Relaxed structures from a DFT study of these cases:
- Lu on Al's site in Al3Lu (Pm-3m)
- Al vacancy in Al3Lu (Pm-3m)
- Lu vacancy in Al3Lu (Pm-3m)
- interstitial Lu in Al3Lu (Pm-3m)
- interstitial Al in Al3Lu (Pm-3m)
- Al on Lu's site in Al3Lu (Pm-3m)

They can include metastable forms and reference structures, such as a clean host or a free molecule. Learned potentials proposed many of the starting structures, and made any amorphous part.

A periodic cell (Al162Lu55), relaxed in r2SCAN:
217
Lattice="12.482 0 12.482 0 12.482 12.482 -12.482 -12.482 0" pbc="T T T"
Al -10.402 -11.846 2.08
Al -10.402 -8.33 2.08
Al -6.234 -8.306 2.08
Al -4.176 -6.248 2.08
Al -4.152 -2.08 2.08
Al -0.636 -2.08 2.08
Lu 0.051 -0.051 4.109
Al -6.249 -10.409 4.174
Lu -8.31 -8.289 4.172
Lu -4.161 -8.321 4.161
Al -6.243 -6.239 4.166
Al -2.073 -6.233 4.174
Lu -8.322 -4.16 4.16
Lu -4.193 -4.172 4.172
Al -2.073 2.073 4.174
Al -2.159 -2.08 4.255
Al 2.08 2.159 4.255
Al 2.08 -2.08 4.797
Al -6.249 -12.469 6.233
Al -8.308 -10.409 6.233
Al -4.16 -10.398 6.245
Al -10.402 -8.306 6.248
Al -6.237 -8.321 6.245
Al -2.084 -8.322 6.245
Al -8.316 -6.239 6.239
Al -4.161 -6.245 6.245
Al -0.013 -6.233 6.233
Al -6.243 -4.166 6.239
Al -2.073 -4.174 6.233
Al -4.176 -2.08 6.248
Al -2.073 0.013 6.233
Al -4.161 2.084 6.245
Al -0.013 2.073 6.233
Al -2.084 4.161 6.245
Al -0.095 -2.08 6.32
Al 2.08 0.095 6.32
Al -6.237 -10.398 8.322
Al -2.084 -10.398 8.321
Lu -4.161 -8.321 8.321
Lu -0.001 -8.321 8.321
Al -10.402 -6.248 8.306
Al -6.237 -6.245 8.321
Al -2.084 -6.245 8.322
Al 2.08 -6.248 8.337
Lu -8.31 -4.172 8.289
Lu -4.161 -4.161 8.321
Al -10.402 -2.08 8.33
Al -6.234 -2.08 8.306
Al -2.087 -2.08 8.337
Al 2.08 -2.08 8.313
Al 6.248 -2.08 8.337
Lu -4.161 0.001 8.321
Lu 8.321 0.001 8.321
Al -6.237 2.084 8.321
Al -2.084 2.084 8.322
Al 2.08 2.087 8.337
Lu -4.161 4.161 8.321
Lu -0.001 4.161 8.321
Lu 4.161 4.161 8.321
Al -2.084 6.237 8.321
Lu -0.011 -4.172 8.354
Lu 4.172 -4.172 8.354
Lu -0.011 0.011 8.354
Lu 4.172 0.011 8.354
Al -8.227 -2.08 10.323
Al 2.08 8.227 10.323
Al -2.073 -12.469 10.409
Al -4.161 -10.398 10.398
Al -0.013 -10.409 10.409
Al -6.237 -8.322 10.398
Al -2.084 -8.321 10.398
Al 2.08 -8.306 10.395
Al -8.308 -6.233 10.409
Al -4.16 -6.245 10.398
Al -0.006 -6.239 10.404
Al 4.166 -6.239 10.404
Al -6.249 -4.174 10.409
Al -2.078 -4.166 10.404
Al 2.08 -4.152 10.416
Al 6.239 -4.166 10.404
Al -4.145 -2.08 10.395
Al 0.009 -2.08 10.416
Al 4.152 -2.08 10.416
Al 8.306 -2.08 10.395
Al -6.249 0.013 10.409
Al -2.078 0.006 10.404
Al 2.08 -0.009 10.416
Al 6.239 0.006 10.404
Al -8.308 2.073 10.409
Al -4.16 2.084 10.398
Al -0.006 2.078 10.404
Al 4.166 2.078 10.404
Al 2.08 4.145 10.395
Al -6.237 4.161 10.398
Al -2.084 4.16 10.398
Al -4.161 6.237 10.398
Al -0.013 6.249 10.409
Al -2.073 8.308 10.409
Al -10.402 -2.08 11.846
Al -6.162 -2.08 12.388
Al 2.08 6.162 12.388
Al -2.073 -10.409 12.469
Lu -0.011 -8.289 12.471
Lu 4.172 -8.289 12.471
Al -6.249 -6.233 12.469
Al -2.078 -6.239 12.476
Al 2.08 -6.226 12.491
Al 6.239 -6.239 12.476
Lu -4.128 -4.172 12.471
Lu 0.001 -4.16 12.483
Lu 4.16 -4.16 12.483
Lu 8.289 -4.172 12.471
Al -2.066 -2.08 12.491
Al 2.08 -2.08 12.49
Al 6.226 -2.08 12.491
Lu -8.373 -0.051 12.533
Lu -4.128 0.011 12.471
Lu 0.001 -0.001 12.483
Lu 4.16 -0.001 12.483
Lu 8.289 0.011 12.471
Al -6.249 2.073 12.469
Al -2.078 2.078 12.476
Al 2.08 2.066 12.491
Al 6.239 2.078 12.476
Lu -0.011 4.128 12.471
Lu 4.172 4.128 12.471
Lu -4.161 4.161 12.481
Lu 8.321 4.161 12.481
Al -2.073 6.249 12.469
Lu 0.051 8.373 12.533
Lu 4.109 8.373 12.533
Lu 0.051 12.431 12.533
Al -2.087 -8.306 14.562
Al -4.145 -6.248 14.562
Al 0.009 -6.226 14.562
Al 4.152 -6.226 14.562
Al -2.066 -4.152 14.562
Al 2.08 -4.153 14.562
Al 6.226 -4.152 14.562
Al -7.685 -2.08 14.562
Al -4.169 -2.08 14.562
Al 0.008 -2.08 14.562
Al 4.153 -2.08 14.562
Al -2.066 -0.009 14.562
Al 2.08 -0.008 14.562
Al 6.226 -0.009 14.562
Al -6.162 0.095 14.562
Al 10.323 0.095 14.562
Al -4.145 2.087 14.562
Al 0.009 2.066 14.562
Al 4.152 2.066 14.562
Al 8.306 2.087 14.562
Al -8.227 2.159 14.562
Al 12.388 2.159 14.562
Al -2.087 4.145 14.562
Al 6.248 4.145 14.562
Al 2.08 4.169 14.562
Al -0.095 6.162 14.562
Al 4.255 6.162 14.562
Al 2.08 7.685 14.562
Al -2.159 8.227 14.562
Al 6.32 8.227 14.562
Lu 2.08 10.402 14.562
Al 2.08 -6.226 16.634
Lu 0.001 -4.16 16.642
Al -2.066 -2.08 16.634
Al 2.08 -2.08 16.635
Al 6.226 -2.08 16.634
Lu 0.001 -0.001 16.642
Lu 4.16 -0.001 16.642
Al -2.078 2.078 16.648
Al 2.08 2.066 16.634
Al 6.239 2.078 16.648
Lu 8.321 4.161 16.643
Al 10.404 6.243 16.648
Lu 0.051 8.373 16.591
Lu 4.109 8.373 16.591
Lu 4.109 12.431 16.591
Lu -0.011 -8.289 16.654
Lu -4.128 -4.172 16.654
Lu -4.128 0.011 16.654
Lu 8.289 0.011 16.654
Lu -0.011 4.128 16.654
Lu 4.172 4.128 16.654
Al 2.08 6.162 16.737
Al 6.233 6.249 16.656
Al 6.32 10.402 16.737
Al 2.08 -4.152 18.708
Al -4.145 -2.08 18.73
Al 0.009 -2.08 18.708
Al 4.152 -2.08 18.708
Al -2.078 0.006 18.721
Al 2.08 -0.009 18.708
Al 6.239 0.006 18.721
Al -0.006 2.078 18.721
Al 4.166 2.078 18.721
Al 2.08 4.145 18.73
Al 6.245 4.16 18.727
Al 4.174 6.249 18.715
Al 8.322 6.237 18.727
Al 12.476 6.243 18.721
Al 6.233 8.308 18.715
Al 10.404 8.316 18.721
Al 2.08 8.227 18.802
Al 4.255 10.402 18.802
Lu -0.011 -4.172 20.771
Al -2.087 -2.08 20.788
Lu -0.011 0.011 20.771
Lu 4.172 0.011 20.771
Al 2.08 2.087 20.788
Lu 4.161 4.161 20.803
Al 6.245 6.237 20.804
Lu 8.321 8.321 20.803
Al 2.08 0.095 22.805
Al 12.388 10.402 22.805
Al 2.08 2.159 24.87
Al 10.323 10.402 24.87

A periodic cell (Al162Lu55), relaxed in r2SCAN:
217
Lattice="12.482 0 12.482 0 12.482 12.482 -12.482 -12.482 0" pbc="T T T"
Lu -8.231 -8.231 0.031
Al -6.212 -6.212 0.011
Lu -4.161 -4.161 0
Al -2.109 -2.109 0.011
Lu -0.09 -0.09 0.031
Al -8.317 -10.402 2.087
Al -10.402 -8.317 2.087
Al -6.224 -8.312 2.107
Al -8.312 -6.224 2.107
Al -4.154 -6.235 2.086
Al -6.235 -4.154 2.086
Al -2.087 -4.168 2.086
Al -4.168 -2.087 2.086
Al -0.009 -2.097 2.107
Al -2.097 -0.009 2.107
Al 2.08 -0.005 2.087
Al -0.005 2.08 2.087
Al -6.242 -10.402 4.165
Lu -8.318 -8.318 4.175
Lu -4.166 -8.314 4.166
Al -10.402 -6.242 4.165
Al -6.238 -6.238 4.172
Al -2.083 -6.238 4.161
Lu -8.314 -4.166 4.166
Lu -4.161 -4.161 4.173
Lu -0.007 -4.156 4.166
Al -6.238 -2.083 4.161
Al -2.083 -2.083 4.172
Al 2.08 -2.079 4.165
Lu -4.156 -0.007 4.166
Lu -0.004 -0.004 4.175
Lu 4.165 -0.004 4.175
Al -2.079 2.08 4.165
Al 2.08 2.08 4.159
Lu -0.004 4.165 4.175
Al -6.245 -8.323 6.247
Al -8.323 -6.245 6.247
Al -4.169 -6.236 6.249
Al -6.236 -4.169 6.249
Al -2.086 -4.152 6.249
Al -4.152 -2.086 6.249
Al 0.002 -2.076 6.247
Al 4.159 -2.076 6.247
Al -2.076 0.002 6.247
Al 6.237 0.002 6.247
Al -2.076 4.159 6.247
Al 0.002 6.237 6.247
Al -2.109 -8.275 6.251
Al -0.046 -6.213 6.251
Al -8.275 -2.109 6.251
Al -6.213 -0.046 6.251
Al 2.08 0.002 6.251
Al 0.002 2.08 6.251
Al 4.158 2.08 6.251
Al 2.08 4.158 6.251
Al -2.136 -10.402 8.346
Lu -4.185 -8.313 8.326
Al -2.065 -6.256 8.323
Al -6.243 -6.243 8.329
Al 2.08 -6.186 8.346
Lu -8.313 -4.185 8.326
Lu -4.161 -4.161 8.326
Lu -0.008 -4.136 8.326
Lu 4.169 -4.136 8.326
Al -10.402 -2.136 8.346
Al -6.256 -2.065 8.323
Al -2.079 -2.079 8.329
Al 2.08 -2.073 8.329
Al 6.239 -2.079 8.329
Lu -4.136 -0.008 8.326
Lu 0 0 8.327
Lu 4.161 0 8.327
Lu 8.297 -0.008 8.326
Al -6.186 2.08 8.346
Al -2.073 2.08 8.329
Al 2.08 2.08 8.33
Al 6.233 2.08 8.329
Lu -4.136 4.169 8.326
Lu 0 4.161 8.327
Lu 4.161 4.161 8.327
Al -2.079 6.239 8.329
Al 2.08 6.233 8.329
Lu -0.008 8.297 8.326
Al -2.107 -8.293 10.383
Al -4.173 -6.237 10.406
Al -0.029 -6.215 10.383
Al -6.237 -4.173 10.406
Al 2.08 -4.151 10.405
Al -2.084 -4.148 10.406
Al 6.245 -4.148 10.406
Al -8.293 -2.107 10.383
Al -4.148 -2.084 10.406
Al 0.001 -2.074 10.408
Al 4.16 -2.074 10.408
Al 8.309 -2.084 10.406
Al -6.215 -0.029 10.383
Al -2.074 0.001 10.408
Al 2.08 0.005 10.405
Al 6.235 0.001 10.408
Al -4.151 2.08 10.405
Al 0.005 2.08 10.405
Al 4.155 2.08 10.405
Al 8.312 2.08 10.405
Al -2.074 4.16 10.408
Al 2.08 4.155 10.405
Al 6.235 4.16 10.408
Al -4.148 6.245 10.406
Al 0.001 6.235 10.408
Al 4.16 6.235 10.408
Al -2.084 8.309 10.406
Al 2.08 8.312 10.405
Al -0.298 -10.402 10.495
Al 2.08 -8.023 10.495
Al -10.402 -0.298 10.495
Al -8.023 2.08 10.495
Lu -0.09 -8.231 12.513
Al -2.109 -6.212 12.493
Lu -4.161 -4.161 12.482
Lu 0 -4.155 12.49
Lu 4.161 -4.155 12.49
Al -6.212 -2.109 12.493
Al -2.08 -2.08 12.484
Al 2.08 -2.074 12.486
Al 6.241 -2.08 12.484
Lu -8.231 -0.09 12.513
Lu -4.155 0 12.49
Lu -0.003 -0.003 12.481
Lu 4.163 -0.003 12.481
Lu 8.316 0 12.49
Al -2.074 2.08 12.486
Al 2.08 2.08 12.481
Al 6.234 2.08 12.486
Lu -4.155 4.161 12.49
Lu -0.003 4.163 12.481
Lu 4.163 4.163 12.481
Lu 8.316 4.161 12.49
Al -2.08 6.241 12.484
Al 2.08 6.234 12.486
Al 6.241 6.241 12.484
Lu 0 8.316 12.49
Lu 4.161 8.316 12.49
Al 2.08 -6.21 12.551
Al -6.21 2.08 12.551
Al 10.371 2.08 12.551
Al 2.08 10.371 12.551
Al 2.08 0.002 14.548
Al 0.002 2.08 14.548
Al 4.159 2.08 14.548
Al 2.08 4.159 14.548
Al -0.009 -6.224 14.589
Al -2.087 -4.154 14.568
Al 2.08 -4.154 14.571
Al -4.154 -2.087 14.568
Al -0.011 -2.078 14.564
Al 4.172 -2.078 14.564
Al -6.224 -0.009 14.589
Al -2.078 -0.011 14.564
Al 6.239 -0.011 14.564
Al -4.154 2.08 14.571
Al 8.315 2.08 14.571
Al -2.078 4.172 14.564
Al 6.239 4.172 14.564
Al 10.385 4.17 14.589
Al -0.011 6.239 14.564
Al 4.172 6.239 14.564
Al 8.314 6.247 14.568
Al 2.08 8.315 14.571
Al 6.247 8.314 14.568
Al 4.17 10.385 14.589
Al 2.08 2.08 16.535
Lu -0.007 -4.166 16.648
Al -2.083 -2.083 16.643
Al 2.08 -2.118 16.572
Lu -4.166 -0.007 16.648
Lu -0.006 -0.006 16.639
Lu 4.167 -0.006 16.639
Al -2.118 2.08 16.572
Al 6.279 2.08 16.572
Lu -0.006 4.167 16.639
Lu 4.167 4.167 16.639
Lu 8.326 4.168 16.648
Al 6.244 6.244 16.643
Al 2.08 6.279 16.572
Lu 4.168 8.326 16.648
Al 10.399 6.244 16.654
Lu 8.321 8.321 16.655
Al 6.244 10.399 16.654
Al 2.08 -4.153 18.726
Al -0.046 -2.109 18.733
Al 2.08 -0.39 18.654
Al -2.109 -0.046 18.733
Al -4.153 2.08 18.726
Al -0.39 2.08 18.654
Al 4.551 2.08 18.654
Al 8.314 2.08 18.726
Al 6.27 4.207 18.733
Al 2.08 4.551 18.654
Al 8.33 6.246 18.731
Al 4.207 6.27 18.733
Al 2.08 8.314 18.726
Al 6.246 8.33 18.731
Al 10.396 8.313 18.731
Al 8.313 10.396 18.731
Al 2.08 2.08 19.396
Al -2.065 -2.065 20.805
Lu 0.08 0.08 20.784
Lu 4.08 0.08 20.784
Lu 0.08 4.08 20.784
Lu 4.08 4.08 20.784
Al 6.226 6.226 20.805
Lu 8.321 8.321 20.808
Al 2.08 2.08 21.881
Al 6.267 4.189 22.865
Al 4.189 6.267 22.865
Al 12.453 10.376 22.865
Al 10.376 12.453 22.865
Lu 2.08 2.08 24.825

A periodic cell (Al163Lu54), relaxed in r2SCAN:
217
Lattice="12.482 0 12.482 0 12.482 12.482 -12.482 -12.482 0" pbc="T T T"
Al -10.402 -11.959 2.08
Al -10.402 -8.341 2.08
Al -6.235 -8.306 2.08
Al -4.174 -6.245 2.08
Al -4.14 -2.079 2.08
Al -0.52 -2.079 2.08
Lu 0.039 -0.038 4.121
Al -6.248 -10.407 4.17
Lu -8.313 -8.301 4.169
Lu -4.161 -8.32 4.161
Al -6.242 -6.238 4.165
Al -2.073 -6.232 4.17
Lu -8.321 -4.159 4.161
Lu -4.179 -4.167 4.169
Al -2.134 -2.079 4.235
Al -2.073 2.075 4.17
Al 2.08 2.136 4.235
Al 2.08 -2.079 4.681
Al -6.248 -12.471 6.234
Al -8.312 -10.407 6.234
Al -4.158 -10.398 6.244
Al -10.402 -8.306 6.247
Al -6.238 -8.317 6.244
Al -2.083 -8.323 6.244
Al -8.317 -6.238 6.24
Al -4.164 -6.242 6.244
Al -0.009 -6.232 6.234
Al -6.242 -4.164 6.24
Al -2.073 -4.168 6.234
Al -4.174 -2.079 6.247
Al -2.073 0.011 6.234
Al -0.009 2.075 6.234
Al -0.074 -2.079 6.295
Al 2.08 0.076 6.295
Al -6.238 -10.398 8.324
Al -2.083 -10.398 8.318
Lu -4.161 -8.32 8.321
Lu 0 -8.32 8.321
Al -10.402 -6.245 8.308
Al -6.238 -6.242 8.318
Al -2.083 -6.242 8.324
Al 2.08 -6.245 8.335
Lu -8.313 -4.167 8.303
Lu -4.161 -4.159 8.321
Lu -0.008 -4.167 8.34
Lu 4.169 -4.167 8.34
Al -10.402 -2.079 8.342
Al -6.235 -2.079 8.308
Al -2.086 -2.079 8.335
Al 2.08 -2.079 8.301
Al 6.247 -2.079 8.335
Lu -4.161 0.002 8.321
Lu -0.008 0.01 8.34
Lu 4.169 0.01 8.34
Lu 8.321 0.002 8.321
Al -2.083 2.084 8.324
Al 2.08 2.087 8.335
Lu -4.161 4.162 8.321
Lu 0 4.162 8.321
Lu 4.161 4.162 8.321
Al -8.247 -2.079 10.348
Al 2.08 8.249 10.348
Al -2.073 -12.471 10.409
Al -4.164 -10.398 10.399
Al -0.009 -10.407 10.409
Al -6.238 -8.323 10.399
Al -2.083 -8.317 10.399
Al 2.08 -8.306 10.396
Al -8.312 -6.232 10.409
Al -4.158 -6.242 10.399
Al -0.004 -6.238 10.403
Al 4.165 -6.238 10.403
Al -6.248 -4.168 10.409
Al -2.079 -4.164 10.403
Al 2.08 -4.157 10.407
Al 6.24 -4.164 10.403
Al -4.147 -2.079 10.396
Al 0.002 -2.079 10.407
Al 4.158 -2.079 10.407
Al 8.308 -2.079 10.396
Al -6.248 0.011 10.409
Al -2.079 0.006 10.403
Al 2.08 -0.001 10.407
Al 6.24 0.006 10.403
Al -8.312 2.075 10.409
Al -4.158 2.084 10.399
Al -0.004 2.081 10.403
Al 4.165 2.081 10.403
Al 2.08 4.149 10.396
Al -2.083 4.159 10.399
Al -0.009 6.25 10.409
Al -2.073 8.314 10.409
Al -10.402 -2.079 11.962
Al -6.187 -2.079 12.408
Al 2.08 6.189 12.408
Al -2.073 -10.407 12.473
Lu -0.008 -8.301 12.474
Lu 4.169 -8.301 12.474
Al -6.248 -6.232 12.473
Al -2.079 -6.238 12.478
Al 2.08 -6.234 12.484
Al 6.24 -6.238 12.478
Lu -4.142 -4.167 12.474
Lu 0 -4.159 12.482
Lu 4.161 -4.159 12.482
Lu 8.303 -4.167 12.474
Al -2.075 -2.079 12.484
Al 2.08 -2.079 12.485
Al 6.236 -2.079 12.484
Lu -8.361 -0.038 12.521
Lu -4.142 0.01 12.474
Lu 0 0.002 12.482
Lu 4.161 0.002 12.482
Lu 8.303 0.01 12.474
Al -6.248 2.075 12.473
Al -2.079 2.081 12.478
Al 2.08 2.076 12.484
Al 6.24 2.081 12.478
Lu -0.008 4.144 12.474
Lu 4.169 4.144 12.474
Lu -4.161 4.162 12.482
Lu 8.321 4.162 12.482
Al -2.073 6.25 12.473
Lu 0.039 8.362 12.521
Lu 4.122 8.362 12.521
Lu 0.039 12.444 12.521
Al -2.086 -8.306 14.562
Al -4.147 -6.245 14.562
Al 0.002 -6.234 14.562
Al 4.158 -6.234 14.562
Al -2.075 -4.157 14.562
Al 2.08 -4.156 14.562
Al 6.236 -4.157 14.562
Al -7.801 -2.079 14.562
Al -4.181 -2.079 14.562
Al 0.003 -2.079 14.562
Al 4.158 -2.079 14.562
Al -2.075 -0.001 14.562
Al 2.08 -0.001 14.562
Al 6.236 -0.001 14.562
Al -6.187 0.076 14.562
Al 10.348 0.076 14.562
Al -8.247 2.136 14.562
Al -4.147 2.087 14.562
Al 0.002 2.076 14.562
Al 4.158 2.076 14.562
Al 8.308 2.087 14.562
Al 12.408 2.136 14.562
Al -2.086 4.149 14.562
Al 6.246 4.149 14.562
Al 2.08 4.183 14.562
Al -0.074 6.189 14.562
Al 4.234 6.189 14.562
Al 2.08 7.804 14.562
Al -2.134 8.249 14.562
Al 6.295 8.249 14.562
Al 2.08 10.404 14.562
Al 2.08 -6.234 16.64
Lu 0 -4.159 16.643
Al -2.075 -2.079 16.64
Al 2.08 -2.079 16.64
Al 6.236 -2.079 16.64
Lu 0 0.002 16.643
Lu 4.161 0.002 16.643
Al -2.079 2.081 16.647
Al 2.08 2.076 16.64
Al 6.24 2.081 16.647
Lu 8.321 4.162 16.643
Al 10.403 6.244 16.647
Lu 0.039 8.362 16.604
Lu 4.122 8.362 16.604
Lu 4.121 12.444 16.603
Lu -0.008 -8.301 16.651
Lu -4.142 -4.167 16.651
Lu -4.142 0.01 16.651
Lu 8.303 0.01 16.651
Lu -0.008 4.144 16.651
Lu 4.169 4.144 16.651
Al 2.08 6.189 16.716
Al 6.234 6.25 16.652
Al 6.295 10.403 16.717
Al 2.08 -4.157 18.718
Al -4.147 -2.079 18.729
Al 0.002 -2.079 18.718
Al 4.158 -2.079 18.718
Al -2.079 0.006 18.722
Al 2.08 -0.001 18.718
Al 6.24 0.006 18.722
Al -0.004 2.081 18.722
Al 4.165 2.081 18.722
Al 8.318 2.084 18.726
Al 2.08 4.149 18.728
Al 6.244 4.159 18.726
Al 10.399 4.165 18.726
Al 4.17 6.25 18.716
Al 8.324 6.24 18.726
Al 12.478 6.244 18.722
Al 6.234 8.314 18.716
Al 10.403 8.318 18.722
Al 2.08 8.249 18.777
Al 4.235 10.403 18.777
Lu -0.008 -4.167 20.785
Al -2.086 -2.079 20.79
Lu -0.008 0.01 20.785
Lu 4.169 0.01 20.785
Al 2.08 2.087 20.79
Al 6.244 2.084 20.8
Lu 4.161 4.162 20.803
Al 6.244 6.24 20.806
Al 10.399 6.24 20.801
Lu 8.321 8.323 20.803
Al 2.08 0.076 22.83
Al 12.408 10.403 22.83
Al 6.244 4.165 22.881
Al 8.318 6.24 22.881
Al 2.08 2.136 24.89
Al 10.348 10.403 24.89

A periodic cell (Al163Lu54), relaxed in r2SCAN:
217
Lattice="12.482 0 12.482 0 12.482 12.482 -12.482 -12.482 0" pbc="T T T"
Lu -8.321 -8.321 0
Lu -4.122 -4.122 0.039
Lu -0.039 -0.039 0.039
Al -10.348 -12.408 2.08
Al -12.408 -10.348 2.08
Al -4.235 -6.295 2.08
Al -6.295 -4.235 2.08
Al -2.08 -2.08 2.08
Lu -4.122 -4.122 4.122
Lu -0.039 -4.122 4.122
Lu -4.122 -0.039 4.122
Lu -0.039 -0.039 4.122
Al -6.24 -10.403 4.165
Lu -8.321 -8.321 4.161
Al -2.08 -6.295 4.235
Al -10.403 -6.24 4.165
Al -6.234 -6.234 4.17
Al -6.295 -2.08 4.235
Al 2.134 -2.08 4.235
Al -2.08 2.134 4.235
Al 2.073 2.073 4.17
Al -2.08 -2.08 4.681
Al -6.24 -12.477 6.24
Al -8.318 -10.399 6.244
Al -4.165 -10.403 6.24
Al -10.399 -8.318 6.244
Al -6.244 -8.324 6.244
Al -12.477 -6.24 6.24
Al -8.324 -6.244 6.244
Al -4.17 -6.234 6.234
Al -10.403 -4.165 6.24
Al -6.234 -4.17 6.234
Al 2.073 0.009 6.234
Al 0.009 2.073 6.234
Al -2.08 -4.235 6.295
Al -4.235 -2.08 6.295
Al 0.074 -2.08 6.295
Al -2.08 0.074 6.295
Al -6.244 -10.399 8.318
Lu -4.161 -8.321 8.321
Lu 0 -8.321 8.321
Al -10.399 -6.244 8.318
Al -6.244 -6.244 8.324
Al -2.08 -6.247 8.335
Al 2.083 -6.244 8.324
Lu -8.321 -4.161 8.321
Lu -4.169 -4.169 8.34
Lu 0.008 -4.169 8.34
Lu 4.161 -4.161 8.321
Al -6.247 -2.08 8.335
Al -2.08 -2.08 8.3
Al 2.086 -2.08 8.335
Lu -8.321 0 8.321
Lu -4.169 0.008 8.34
Lu 0.008 0.008 8.34
Lu 4.161 0 8.321
Al -6.244 2.083 8.324
Al -2.08 2.086 8.335
Al 2.083 2.083 8.324
Lu -4.161 4.161 8.321
Lu 0 4.161 8.321
Lu 4.161 4.161 8.321
Al -2.08 -12.408 10.348
Al -12.408 -2.08 10.348
Al 8.247 -2.08 10.348
Al -2.08 8.247 10.348
Al -6.244 -8.318 10.399
Al -2.08 -8.308 10.396
Al 2.083 -8.318 10.399
Al -8.318 -6.244 10.399
Al -4.165 -6.24 10.403
Al 0.005 -6.24 10.403
Al 4.158 -6.244 10.399
Al -6.24 -4.165 10.403
Al -2.08 -4.158 10.407
Al 2.079 -4.165 10.403
Al -8.308 -2.08 10.396
Al -4.158 -2.08 10.407
Al -0.002 -2.08 10.407
Al 4.147 -2.08 10.396
Al -6.24 0.005 10.403
Al -2.08 -0.002 10.407
Al 2.079 0.005 10.403
Al 6.248 0.009 10.409
Al -8.318 2.083 10.399
Al -4.165 2.079 10.403
Al 0.005 2.079 10.403
Al 4.158 2.083 10.399
Al 8.312 2.073 10.409
Al -2.08 4.147 10.396
Al -6.244 4.158 10.399
Al 2.083 4.158 10.399
Al 0.009 6.248 10.409
Al 2.073 8.312 10.409
Al -2.08 -10.348 12.408
Al -10.348 -2.08 12.408
Al 6.187 -2.08 12.408
Al -2.08 6.187 12.408
Lu -4.169 -8.303 12.474
Lu 0.008 -8.303 12.474
Al -6.24 -6.24 12.477
Al -2.08 -6.236 12.484
Al 2.079 -6.24 12.477
Lu -8.303 -4.169 12.474
Lu -4.161 -4.161 12.482
Lu 0 -4.161 12.482
Lu 4.142 -4.169 12.474
Al -6.236 -2.08 12.484
Al -2.08 -2.08 12.485
Al 2.075 -2.08 12.484
Lu -8.303 0.008 12.474
Lu -4.161 0 12.482
Lu 0 0 12.482
Lu 4.142 0.008 12.474
Lu 8.36 -0.039 12.521
Al -6.24 2.079 12.477
Al -2.08 2.075 12.484
Al 2.079 2.079 12.477
Al 6.248 2.073 12.473
Lu -4.169 4.142 12.474
Lu 0.008 4.142 12.474
Lu 4.161 4.161 12.482
Al 2.073 6.248 12.473
Lu -0.039 8.36 12.521
Al 2.086 -8.308 14.562
Al -4.158 -6.236 14.562
Al -0.002 -6.236 14.562
Al 4.147 -6.247 14.562
Al -6.236 -4.158 14.562
Al -2.08 -4.158 14.562
Al 2.075 -4.158 14.562
Al -4.158 -2.08 14.562
Al -0.003 -2.08 14.562
Al 4.182 -2.08 14.562
Al 7.801 -2.08 14.562
Al -6.236 -0.002 14.562
Al -2.08 -0.003 14.562
Al 2.075 -0.002 14.562
Al 6.187 0.074 14.562
Al 10.402 0.52 14.562
Al -8.308 2.086 14.562
Al -4.158 2.075 14.562
Al -0.002 2.075 14.562
Al 4.147 2.086 14.562
Al 8.247 2.134 14.562
Al -6.247 4.147 14.562
Al 2.086 4.147 14.562
Al 10.402 4.139 14.562
Al -2.08 4.182 14.562
Al 6.235 4.174 14.562
Al 0.074 6.187 14.562
Al 4.174 6.235 14.562
Al -2.08 7.801 14.562
Al 2.134 8.247 14.562
Al 0.52 10.402 14.562
Al 4.139 10.402 14.562
Al -2.08 -6.236 16.64
Lu 0 -4.161 16.643
Al -6.236 -2.08 16.64
Al -2.08 -2.08 16.64
Al 2.075 -2.08 16.64
Lu -4.161 0 16.643
Lu 0 0 16.643
Al -2.08 2.075 16.64
Al 2.079 2.079 16.647
Lu 4.161 4.161 16.643
Al 6.242 6.242 16.647
Lu 8.321 8.321 16.643
Lu 0.008 -8.303 16.651
Lu 4.142 -4.169 16.651
Lu -8.303 0.008 16.651
Lu 4.142 0.008 16.651
Al 6.248 2.073 16.652
Lu -4.169 4.142 16.651
Lu 0.008 4.142 16.651
Lu 8.313 4.179 16.651
Al 2.073 6.248 16.652
Lu 4.179 8.313 16.651
Al -2.08 -4.158 18.718
Al -4.158 -2.08 18.718
Al -0.002 -2.08 18.718
Al 4.147 -2.08 18.729
Al -2.08 -0.002 18.718
Al 2.079 0.005 18.722
Al 6.248 0.009 18.716
Al 0.005 2.079 18.722
Al 4.158 2.083 18.726
Al 8.312 2.073 18.716
Al -2.08 4.147 18.729
Al 2.083 4.158 18.726
Al 6.238 4.164 18.726
Al 10.402 4.174 18.729
Al 0.009 6.248 18.716
Al 4.164 6.238 18.726
Al 8.317 6.242 18.722
Al 2.073 8.312 18.716
Al 6.242 8.317 18.722
Al 4.174 10.402 18.729
Lu 0.008 -4.169 20.785
Al 2.086 -2.08 20.79
Lu -4.169 0.008 20.785
Lu 0.008 0.008 20.785
Al -2.08 2.086 20.79
Al 2.083 2.083 20.8
Lu 4.161 4.161 20.803
Al 6.238 6.238 20.8
Al 10.402 6.235 20.79
Lu 8.313 8.313 20.785
Al 6.235 10.402 20.79
Al 10.402 10.402 20.825
Al 2.073 0.009 22.891
Al 0.009 2.073 22.891
Al 8.312 6.248 22.891
Al 6.248 8.312 22.891
Al 10.402 10.402 24.444
Al 2.073 2.073 24.955
Al 6.248 6.248 24.955
